Relaxed structures from a DFT study of Ti on Pt's site in Pt (Fm-3m)

They can include metastable forms and reference structures, such as a clean host or a free molecule. Learned potentials proposed many of the starting structures, and made any amorphous part.

A periodic cell (Pt107Ti, net moment 22.6 μB), relaxed in r2SCAN:
108
Lattice="0 0 11.821 11.821 0 0 0 11.821 0" pbc="T T T"
Pt 0.016 0 0
Pt 3.924 0 0
Ti 7.881 0 0
Pt 5.944 1.937 0
Pt 9.818 1.937 0
Pt 1.97 1.978 0
Pt 0.008 3.948 0
Pt 3.932 3.948 0
Pt 7.881 3.956 0
Pt 1.97 5.91 0
Pt 5.903 5.91 0
Pt 9.858 5.91 0
Pt 0.008 7.873 0
Pt 3.932 7.873 0
Pt 7.881 7.865 0
Pt 1.97 9.843 0
Pt 5.944 9.884 0
Pt 9.818 9.884 0
Pt 5.944 0 1.937
Pt 9.818 0 1.937
Pt 7.881 1.937 1.937
Pt 7.881 9.884 1.937
Pt 1.97 0 1.978
Pt 3.953 1.96 1.96
Pt 11.809 1.96 1.96
Pt 1.97 3.937 1.973
Pt 5.921 3.928 1.96
Pt 9.841 3.928 1.96
Pt 3.943 5.91 1.973
Pt 7.881 5.91 1.978
Pt 11.818 5.91 1.973
Pt 1.97 7.884 1.973
Pt 5.921 7.893 1.96
Pt 9.841 7.893 1.96
Pt 3.953 9.861 1.96
Pt 11.809 9.861 1.96
Pt 0.008 0 3.948
Pt 3.932 0 3.948
Pt 1.97 1.973 3.937
Pt 5.921 1.96 3.928
Pt 9.841 1.96 3.928
Pt 3.948 3.933 3.933
Pt 7.881 3.948 3.948
Pt 11.813 3.933 3.933
Pt 1.97 5.91 3.94
Pt 5.907 5.91 3.937
Pt 9.854 5.91 3.937
Pt 3.948 7.888 3.933
Pt 7.881 7.873 3.948
Pt 11.813 7.888 3.933
Pt 1.97 9.848 3.937
Pt 5.921 9.861 3.928
Pt 9.841 9.861 3.928
Pt 7.881 0 3.956
Pt 1.97 0 5.91
Pt 5.903 0 5.91
Pt 9.858 0 5.91
Pt 3.943 1.973 5.91
Pt 7.881 1.978 5.91
Pt 11.818 1.973 5.91
Pt 1.97 3.94 5.91
Pt 5.907 3.937 5.91
Pt 9.854 3.937 5.91
Pt 0 5.91 5.91
Pt 3.941 5.91 5.91
Pt 7.881 5.91 5.91
Pt 1.97 7.881 5.91
Pt 5.907 7.884 5.91
Pt 9.854 7.884 5.91
Pt 3.943 9.848 5.91
Pt 7.881 9.843 5.91
Pt 11.818 9.848 5.91
Pt 0.008 0 7.873
Pt 3.932 0 7.873
Pt 7.881 0 7.865
Pt 1.97 1.973 7.884
Pt 5.921 1.96 7.893
Pt 9.841 1.96 7.893
Pt 3.948 3.933 7.888
Pt 7.881 3.948 7.873
Pt 11.813 3.933 7.888
Pt 1.97 5.91 7.881
Pt 5.907 5.91 7.884
Pt 9.854 5.91 7.884
Pt 3.948 7.888 7.888
Pt 7.881 7.873 7.873
Pt 11.813 7.888 7.888
Pt 1.97 9.848 7.884
Pt 5.921 9.861 7.893
Pt 9.841 9.861 7.893
Pt 1.97 0 9.843
Pt 1.97 3.937 9.848
Pt 3.943 5.91 9.848
Pt 7.881 5.91 9.843
Pt 11.818 5.91 9.848
Pt 1.97 7.884 9.848
Pt 5.944 0 9.884
Pt 9.818 0 9.884
Pt 7.881 1.937 9.884
Pt 3.953 1.96 9.861
Pt 11.809 1.96 9.861
Pt 5.921 3.928 9.861
Pt 9.841 3.928 9.861
Pt 5.921 7.893 9.861
Pt 9.841 7.893 9.861
Pt 3.953 9.861 9.861
Pt 7.881 9.884 9.884
Pt 11.809 9.861 9.861
